Relaxed structures from a DFT study of a free-standing (0001) film of 4 cation layers cut from wurtzite (P63mc) GaN; 2×2 cell, with 1 × (N³⁻ added on the positive face and N³⁻ taken off on the negative face) per 35 Å² cell

They can include metastable forms, forms that only their symmetry keeps from distorting, and reference structures, such as a clean host or a free molecule. Many lattices were held, and may come from another functional. Learned potentials proposed many of the starting structures, and made any amorphous part.

A film (16 Ga and 16 N atoms), relaxed in r2SCAN+rVV10:
32
Lattice="6.3693 0 0 3.1847 5.516 0 0 0 23.6" pbc="T T F"
N 3.16 1.889 6.986
N 4.721 4.592 6.986
N 7.961 4.597 7.029
Ga 1.765 0.819 7.543
Ga 3.162 3.69 7.524
Ga 4.549 0.829 7.574
Ga 6.334 3.92 7.574
N 1.543 0.948 9.495
N 4.762 0.957 9.533
N 6.33 3.672 9.533
N 3.166 3.688 9.569
Ga 3.134 1.867 10.148
Ga 4.727 4.626 10.148
Ga 7.951 4.603 10.11
Ga 6.355 1.847 10.166
N 3.113 1.834 12.127
N 6.368 1.84 12.135
N 7.92 4.621 12.066
N 4.746 4.662 12.127
Ga 4.739 0.955 12.676
Ga 3.161 3.692 12.659
Ga 6.32 3.693 12.676
Ga 1.558 0.94 12.938
N 4.74 0.921 14.616
N 3.134 3.707 14.603
N 6.35 3.71 14.616
Ga 7.928 4.617 14.884
N 1.554 0.942 15.092
Ga 3.31 1.956 15.497
Ga 6.166 1.957 15.501
Ga 4.739 4.431 15.497
N 4.735 2.783 16.614

A film (16 Ga and 16 N atoms), relaxed in r2SCAN+rVV10:
32
Lattice="6.3693 0 0 3.1847 5.516 0 0 0 23.6" pbc="T T F"
N 0.016 0.021 6.981
N 3.147 0.021 6.981
N 1.581 2.732 6.981
Ga 1.581 0.925 7.499
Ga 4.766 0.692 7.559
Ga 2.972 3.799 7.559
Ga 6.559 3.799 7.559
N 1.582 0.924 9.534
N 4.766 0.959 9.525
N 3.204 3.665 9.525
N 6.329 3.665 9.525
Ga 7.951 4.601 10.129
Ga 3.143 1.825 10.152
Ga 6.39 1.825 10.152
Ga 4.766 4.638 10.152
N 3.143 1.824 12.136
N 6.391 1.824 12.136
N 4.767 4.638 12.136
N 7.952 4.601 12.063
Ga 4.767 0.944 12.68
Ga 3.192 3.671 12.68
Ga 6.342 3.671 12.68
Ga 1.583 0.923 12.931
N 4.767 0.901 14.619
N 3.157 3.691 14.619
N 6.378 3.691 14.619
Ga 7.952 4.6 14.902
N 1.583 0.923 15.097
Ga 3.337 1.935 15.504
Ga 6.197 1.936 15.504
Ga 4.767 4.412 15.504
N 4.768 2.761 16.619
